Relaxed point defects in ZnMg8Se9 (P3m1)

Each is one defect in a periodic cell, named by the atoms that it adds and removes. Nearby atoms may have rearranged, and its site needn't be the most stable one. Unless it was free, the lattice is the bulk crystal's, which may come from another functional.

Zn in place of one Se atom (Mg32Se35Zn5, charge -3, atomic moments summing to 0.5 μB), relaxed in r2SCAN+rVV10:
72
Lattice="-5.754 -9.9662 0 -11.508 0 0 0 0 -12.6352" pbc="T T T"
Se -15.241 -8.869 -12.603
Se -9.521 -5.613 -12.632
Se -7.725 -2.169 -12.568
Zn -7.342 -9.045 -12.515
Zn -9.885 -1.006 -11.195
Zn -1.951 -0.985 -11.178
Mg -9.315 -7.873 -11.12
Mg -13.407 -7.786 -11.096
Zn -5.987 -7.693 -11.083
Mg -11.47 -4.468 -11.108
Mg -7.669 -4.414 -11.078
Mg -3.833 -4.408 -11.131
Mg -5.727 -1.083 -11.077
Se -13.401 -9.951 -9.461
Se -11.502 -6.635 -9.488
Se -3.872 -6.63 -9.54
Se -9.583 -3.303 -9.493
Se -5.751 -3.286 -9.496
Se -1.922 -3.291 -9.545
Se -9.651 -9.934 -9.366
Se -7.705 -6.545 -9.351
Se -11.391 -0.018 -9.355
Mg -3.841 -4.414 -7.951
Mg -1.891 -1.087 -7.991
Mg -13.437 -7.758 -7.927
Mg -9.624 -7.731 -7.87
Mg -5.736 -7.741 -7.932
Mg -11.505 -4.408 -7.933
Mg -7.697 -4.37 -7.867
Mg -9.556 -1.096 -7.922
Mg -5.78 -1.057 -7.876
Se -13.436 -5.536 -6.352
Se -5.759 -5.492 -6.352
Se -3.86 -2.213 -6.365
Se -7.674 -8.851 -6.325
Se -15.332 -8.83 -6.295
Se -11.534 -8.826 -6.264
Se -9.618 -5.519 -6.28
Se -11.513 -2.23 -6.316
Se -7.693 -2.189 -6.311
Mg -3.849 -6.611 -4.769
Mg -1.944 -3.358 -4.798
Mg -3.856 -0.008 -4.756
Mg -5.774 -9.958 -4.726
Mg -13.468 -9.945 -4.699
Mg -11.521 -6.637 -4.728
Mg -7.659 -6.631 -4.746
Mg -9.623 -3.291 -4.713
Mg -5.754 -3.305 -4.747
Se -5.729 -7.691 -3.266
Se -1.973 -1.203 -3.289
Se -9.565 -7.773 -3.161
Se -11.526 -4.464 -3.157
Se -7.688 -4.421 -3.169
Se -3.839 -4.446 -3.184
Se -5.786 -1.095 -3.167
Se -13.429 -7.735 -3.132
Se -9.647 -1.087 -3.123
Mg -5.818 -3.287 -1.565
Mg -1.926 -3.312 -1.551
Zn -0.248 -0.032 -1.585
Mg -13.428 -9.962 -1.509
Mg -9.344 -9.944 -1.47
Mg -11.466 -6.668 -1.535
Mg -3.893 -6.693 -1.535
Mg -9.544 -3.365 -1.53
Mg -7.578 -6.88 -1.436
Se -5.754 -5.439 -0.056
Se -3.92 -2.258 -0.098
Se -11.405 -8.868 0
Se -13.42 -5.561 -0.021
Se -11.413 -2.39 -0.036

Se in place of one Zn atom (Mg96Se109Zn11, charge +2), relaxed in r2SCAN+rVV10:
216
Lattice="11.508 0 -12.6352 -5.754 9.9662 -12.6352 5.754 9.9662 12.6352" pbc="T T T"
Se 5.753 9.966 -22.167
Mg 3.831 8.854 -20.554
Mg 7.677 8.858 -20.554
Mg 5.751 12.186 -20.554
Se 5.753 7.75 -18.953
Se 3.834 11.075 -18.954
Se 7.673 11.075 -18.953
Mg 5.753 9.967 -17.47
Mg 7.651 6.572 -17.415
Mg 1.865 10.018 -17.415
Mg 7.743 13.308 -17.416
Se 5.75 5.532 -15.79
Se 9.583 5.543 -15.782
Se 0.006 8.86 -15.782
Se 3.847 8.867 -15.754
Se 7.654 8.866 -15.753
Se 1.913 12.185 -15.79
Se 5.753 12.164 -15.754
Se 9.594 12.182 -15.791
Se 7.667 15.495 -15.783
Mg 9.597 3.305 -14.181
Mg 3.809 6.608 -14.186
Mg 7.692 6.607 -14.186
Mg -1.94 9.967 -14.181
Mg 1.872 9.964 -14.185
Se 5.75 9.965 -14.162
Mg 9.63 9.963 -14.187
Mg 3.815 13.326 -14.187
Mg 7.69 13.326 -14.187
Mg 9.597 16.626 -14.181
Se 9.64 1.075 -12.599
Se 3.847 4.433 -12.627
Se 7.653 4.432 -12.625
Se 11.5 4.402 -12.603
Se -1.943 7.77 -12.603
Se 1.949 7.77 -12.603
Se 5.746 7.83 -12.64
Se 9.547 7.774 -12.601
Se -3.893 11.042 -12.596
Se 3.9 11.031 -12.64
Se 7.599 11.033 -12.641
Se 0.008 11.086 -12.626
Se 11.493 11.084 -12.627
Se 1.913 14.381 -12.627
Se 5.751 14.35 -12.601
Se 9.592 14.378 -12.626
Se 7.694 17.725 -12.604
Se 11.503 17.779 -12.599
Mg 7.678 2.191 -11.071
Zn 11.503 2.191 -11.055
Mg 1.901 5.53 -11.07
Mg 9.597 5.532 -11.071
Mg 11.517 8.849 -11.071
Zn -3.856 8.872 -11.056
Mg -0.011 8.853 -11.071
Mg -1.946 12.184 -11.071
Mg 3.837 15.518 -11.07
Mg 7.669 15.513 -11.072
Mg 11.521 15.522 -11.071
Zn 9.61 18.834 -11.055
Mg 5.75 5.416 -11.007
Zn 3.797 8.836 -10.988
Zn 7.712 8.837 -10.979
Mg 1.813 12.242 -11.007
Zn 5.755 12.228 -10.98
Mg 9.693 12.24 -11.006
Se 5.754 9.967 -9.581
Se 9.594 3.316 -9.492
Se 11.501 6.636 -9.455
Se -0.007 6.652 -9.455
Se 3.849 6.654 -9.515
Se 7.646 6.651 -9.515
Se -1.926 9.964 -9.49
Se 1.935 9.982 -9.517
Se 9.573 9.974 -9.513
Se 3.836 13.271 -9.514
Se 7.675 13.265 -9.514
Se 5.761 16.61 -9.455
Se 9.59 16.618 -9.491
Se 5.743 3.293 -9.449
Se -0.022 13.311 -9.449
Se 11.536 13.294 -9.448
Mg 3.799 2.206 -7.88
Mg 7.675 2.206 -7.89
Mg -1.919 5.533 -7.876
Mg 1.896 5.532 -7.876
Mg 5.736 5.547 -7.861
Mg 9.598 5.531 -7.876
Mg 13.428 5.538 -7.877
Mg 11.52 8.843 -7.876
Mg -0.012 8.854 -7.876
Mg 3.834 8.865 -7.895
Mg 7.665 8.855 -7.891
Mg -1.928 12.182 -7.89
Mg 1.934 12.19 -7.862
Mg 5.759 12.179 -7.891
Mg 9.588 12.162 -7.861
Mg 13.45 12.153 -7.88
Mg 0.01 15.539 -7.881
Mg 3.842 15.524 -7.876
Mg 7.672 15.514 -7.875
Mg 11.512 15.511 -7.89
Mg 5.75 18.827 -7.876
Se 5.736 1.119 -6.328
Se -0.011 4.427 -6.306
Se 3.817 4.44 -6.324
Se 7.658 4.44 -6.334
Se 11.507 4.397 -6.278
Se 9.58 7.747 -6.32
Se 13.431 7.744 -6.308
Se -1.949 7.767 -6.277
Se 1.916 7.76 -6.322
Se 5.745 7.768 -6.327
Se 0.015 11.08 -6.334
Se 3.853 11.072 -6.328
Se 7.66 11.059 -6.326
Se 11.507 11.053 -6.324
Se -1.9 14.405 -6.329
Se 1.935 14.406 -6.324
Se 5.76 14.391 -6.32
Se 9.586 14.379 -6.333
Se 13.423 14.375 -6.328
Se 3.837 17.727 -6.307
Se 7.697 17.734 -6.278
Mg 5.731 3.333 -4.755
Mg 9.522 3.339 -4.78
Mg -1.87 10.016 -4.781
Mg 0.02 13.302 -4.755
Mg 11.507 13.264 -4.754
Mg 9.607 16.544 -4.78
Mg 1.904 3.319 -4.742
Mg -0.001 6.641 -4.75
Mg 11.509 6.647 -4.749
Mg 3.828 6.65 -4.744
Mg 7.659 6.656 -4.749
Mg 1.931 9.97 -4.75
Mg 5.752 9.966 -4.71
Mg 9.585 9.958 -4.743
Mg 13.433 9.957 -4.743
Mg 3.843 13.29 -4.744
Mg 7.666 13.274 -4.749
Mg 1.92 16.623 -4.742
Mg 5.748 16.611 -4.749
Se 5.751 5.545 -3.156
Se 9.592 5.532 -3.151
Se -0.009 8.858 -3.152
Se 1.924 12.177 -3.155
Se 9.581 12.176 -3.155
Se 13.429 12.174 -3.15
Se 0.001 15.511 -3.15
Se 7.672 15.509 -3.152
Se -0.006 2.199 -3.121
Se 3.826 2.213 -3.15
Se 1.909 5.541 -3.148
Se 3.84 8.866 -3.131
Se 7.657 8.863 -3.129
Se 11.504 8.851 -3.148
Se 15.356 8.862 -3.124
Se 5.755 12.169 -3.128
Se 3.841 15.505 -3.147
Se 1.904 18.837 -3.12
Mg 5.735 3.334 -1.567
Zn 5.746 9.963 -1.552
Mg 0.016 13.297 -1.567
Mg 11.504 13.267 -1.566
Mg 1.904 3.315 -1.546
Mg 0.006 6.637 -1.547
Mg 3.835 6.656 -1.547
Mg 7.659 6.661 -1.547
Mg 11.507 6.655 -1.547
Mg 1.935 9.966 -1.547
Mg 9.575 9.962 -1.547
Mg 13.434 9.959 -1.546
Mg 3.844 13.28 -1.547
Mg 7.661 13.269 -1.547
Mg 1.915 16.624 -1.547
Mg 5.741 16.606 -1.546
Se 3.83 4.43 0.004
Se 1.931 7.767 0.025
Se 5.751 7.816 0.028
Se 9.564 7.759 0.026
Se 3.887 11.038 0.027
Se 7.612 11.042 0.03
Se 11.505 11.07 0.004
Se 1.919 14.398 0.004
Se 5.756 14.37 0.026
Mg 1.913 5.542 1.565
Mg 5.738 5.563 1.563
Zn 3.855 8.87 1.585
Zn 7.652 8.871 1.584
Mg 11.503 8.853 1.565
Mg 1.945 12.179 1.564
Zn 5.751 12.158 1.585
Mg 9.57 12.155 1.564
Mg 3.84 15.503 1.565
Se 1.898 3.321 3.146
Se 3.833 6.663 3.139
Se 7.67 6.657 3.138
Se 1.928 9.959 3.138
Se 5.753 9.967 3.091
Se 9.573 9.956 3.142
Se 13.436 9.95 3.144
Se 3.851 13.279 3.139
Se 7.659 13.282 3.141
Se 1.924 16.627 3.145
Mg 3.839 8.857 4.727
Mg 7.671 8.864 4.727
Mg 5.749 12.179 4.727
Se 5.76 7.766 6.317
Se 3.843 11.059 6.317
Se 7.654 11.073 6.318
Mg 3.849 6.656 7.887
Mg 5.752 9.966 7.921
Mg 9.571 9.974 7.888
Mg 3.837 13.269 7.887
Zn 5.745 9.965 11.085

One Mg vacancy (Mg95Se108Zn12, charge -2), relaxed in r2SCAN+rVV10:
215
Lattice="11.508 0 -12.6352 -5.754 9.9662 -12.6352 5.754 9.9662 12.6352" pbc="T T T"
Se 5.723 9.957 -22.195
Mg 3.826 8.864 -20.556
Mg 7.658 8.87 -20.548
Mg 5.747 12.203 -20.521
Se 5.755 7.769 -18.953
Se 7.666 11.075 -18.952
Se 3.841 11.077 -18.945
Mg 7.667 6.656 -17.378
Mg 1.923 9.973 -17.371
Mg 7.692 13.324 -17.37
Mg 5.753 9.979 -17.349
Se 5.756 5.55 -15.779
Se 9.59 5.543 -15.779
Se -0.006 8.855 -15.772
Se 3.85 8.868 -15.76
Se 7.658 8.867 -15.764
Se 1.918 12.175 -15.775
Se 5.754 12.167 -15.754
Se 9.589 12.172 -15.781
Se 7.728 15.47 -15.798
Mg 9.594 3.314 -14.179
Mg 3.842 6.662 -14.173
Mg 7.665 6.662 -14.174
Mg -1.937 9.965 -14.173
Mg 1.925 9.968 -14.178
Zn 5.751 10.009 -14.174
Mg 9.578 9.967 -14.179
Mg 7.631 13.349 -14.182
Mg 3.874 13.351 -14.182
Mg 9.515 16.614 -14.182
Se 9.645 1.113 -12.616
Se 3.84 4.437 -12.626
Se 7.668 4.434 -12.628
Se 11.509 4.411 -12.602
Se -1.937 7.765 -12.598
Se 1.935 7.76 -12.599
Se 5.753 7.823 -12.607
Se 9.571 7.76 -12.603
Se -3.899 11.039 -12.606
Se 3.855 11.022 -12.614
Se 7.648 11.022 -12.613
Se -0.01 11.076 -12.626
Se 1.906 14.393 -12.621
Se 9.597 14.389 -12.62
Se 5.752 14.279 -12.522
Se 7.77 17.775 -12.523
Mg 7.68 2.204 -11.067
Zn 11.479 2.184 -11.052
Mg 1.916 5.538 -11.069
Mg 9.59 5.54 -11.06
Mg 5.757 5.559 -11.074
Zn -3.887 8.858 -11.065
Mg -0.001 8.859 -11.069
Zn 3.858 8.902 -11.062
Zn 7.659 8.897 -11.052
Mg 11.508 8.858 -11.061
Mg -1.941 12.173 -11.073
Mg 1.932 12.184 -11.067
Zn 5.751 12.233 -11.102
Mg 9.574 12.179 -11.066
Mg 3.862 15.519 -11.094
Mg 7.643 15.519 -11.094
Mg 11.498 15.516 -11.067
Zn 9.539 18.797 -11.103
Se 5.76 9.998 -9.56
Se 5.744 3.332 -9.479
Se 9.595 3.323 -9.487
Se -0.001 6.645 -9.459
Se 11.507 6.645 -9.459
Se 3.835 6.666 -9.494
Se 7.673 6.67 -9.493
Se -1.938 9.956 -9.493
Se 1.926 9.962 -9.488
Se 9.587 9.961 -9.485
Se -0.005 13.277 -9.479
Se 3.822 13.283 -9.459
Se 7.689 13.287 -9.459
Se 11.519 13.291 -9.478
Se 9.6 16.603 -9.459
Se 5.753 16.611 -9.445
Mg 3.835 2.207 -7.876
Mg 7.666 2.207 -7.88
Mg -1.917 5.538 -7.876
Mg 1.916 5.538 -7.876
Mg 5.751 5.548 -7.89
Mg -0.002 8.858 -7.876
Mg 3.85 8.865 -7.912
Mg 7.694 8.855 -7.886
Mg -1.926 12.173 -7.89
Mg 1.925 12.186 -7.875
Mg 5.762 12.188 -7.92
Mg 9.586 12.19 -7.88
Mg 13.436 12.178 -7.89
Mg 0.009 15.502 -7.88
Mg 3.829 15.495 -7.878
Mg 7.682 15.502 -7.878
Mg 11.501 15.508 -7.876
Mg 5.749 18.835 -7.878
Mg 13.406 5.543 -7.847
Mg 9.606 5.552 -7.847
Mg 11.511 8.838 -7.847
Se 7.649 4.421 -6.353
Se 11.511 11.098 -6.352
Se -1.899 14.381 -6.352
Se 5.746 1.109 -6.292
Se -0.005 4.423 -6.311
Se 3.827 4.431 -6.316
Se 11.506 4.434 -6.289
Se 13.422 7.749 -6.29
Se -1.923 7.759 -6.31
Se 1.925 7.752 -6.311
Se 5.756 7.757 -6.318
Se 9.594 7.751 -6.288
Se 0.004 11.066 -6.316
Se 3.849 11.064 -6.317
Se 7.671 11.068 -6.309
Se 1.92 14.39 -6.292
Se 5.758 14.39 -6.302
Se 9.594 14.402 -6.292
Se 13.431 14.404 -6.317
Se 3.827 17.717 -6.302
Se 7.674 17.725 -6.303
Mg 1.909 3.314 -4.743
Mg 5.758 3.327 -4.738
Mg 9.568 3.358 -4.734
Mg -0.001 6.645 -4.743
Mg 3.842 6.647 -4.739
Mg 7.692 6.609 -4.735
Mg -1.924 9.972 -4.739
Mg 1.929 9.964 -4.743
Mg 5.764 9.96 -4.713
Mg 9.631 9.968 -4.734
Mg 13.384 9.965 -4.734
Mg -0.007 13.29 -4.738
Mg 3.845 13.28 -4.74
Mg 7.675 13.281 -4.735
Mg 11.509 13.282 -4.739
Mg 1.909 16.612 -4.735
Mg 5.753 16.611 -4.742
Mg 9.592 16.624 -4.74
Mg 11.507 6.644 -4.434
Se 9.532 5.506 -3.162
Se 11.508 8.924 -3.162
Se -0.001 2.2 -3.13
Se 3.823 2.211 -3.144
Se 1.912 5.535 -3.144
Se 5.745 5.542 -3.146
Se 0.003 8.855 -3.143
Se 3.848 8.867 -3.131
Se 7.658 8.866 -3.119
Se 15.355 8.868 -3.12
Se 1.927 12.173 -3.144
Se 5.753 12.165 -3.125
Se 9.584 12.184 -3.139
Se 13.434 12.186 -3.147
Se 0.004 15.507 -3.14
Se 3.842 15.502 -3.136
Se 7.67 15.511 -3.137
Se 1.902 18.835 -3.124
Mg 5.758 3.326 -1.558
Mg -0.006 13.291 -1.558
Mg 11.508 13.283 -1.558
Mg 1.904 3.309 -1.539
Mg -0.001 6.644 -1.541
Mg 3.839 6.654 -1.543
Mg 7.742 6.65 -1.546
Zn 5.79 9.948 -1.539
Mg 9.624 9.901 -1.547
Mg 13.394 9.902 -1.546
Mg 1.935 9.962 -1.539
Mg 3.846 13.274 -1.538
Mg 7.668 13.281 -1.543
Mg 1.911 16.617 -1.543
Mg 5.753 16.611 -1.539
Se 3.833 4.424 0.007
Se 1.929 7.762 0.032
Se 5.716 7.8 0.02
Se 3.896 11.039 0.027
Se 0.005 11.074 0.007
Se 7.616 11.083 0.023
Se 11.509 11.085 0.015
Se 1.919 14.389 0.009
Se 5.75 14.375 0.036
Se 0.031 17.761 0.021
Se 9.485 7.812 0.115
Zn 7.712 8.837 1.533
Mg 11.504 8.828 1.541
Mg 1.914 5.536 1.575
Mg 5.759 5.551 1.569
Zn 3.871 8.853 1.585
Zn 5.778 12.141 1.571
Mg 1.934 12.167 1.561
Mg 9.583 12.167 1.568
Mg 3.836 15.504 1.566
Se 1.894 3.312 3.144
Se 3.831 6.65 3.148
Se 5.776 9.946 3.075
Se 1.938 9.952 3.142
Se 3.853 13.277 3.141
Se 7.663 13.283 3.149
Se 1.917 16.621 3.148
Se 7.66 6.63 3.176
Se 9.589 9.981 3.177
Se 13.417 9.983 3.175
Mg 3.82 8.842 4.75
Mg 7.672 8.848 4.715
Mg 5.752 12.165 4.723
Se 5.748 7.755 6.326
Se 3.838 11.069 6.317
Se 7.656 11.067 6.319
Mg 3.816 6.609 7.901
Mg 5.743 9.96 7.921
Mg 9.577 9.963 7.895
Mg 3.833 13.281 7.896
Zn 5.717 9.943 11.095
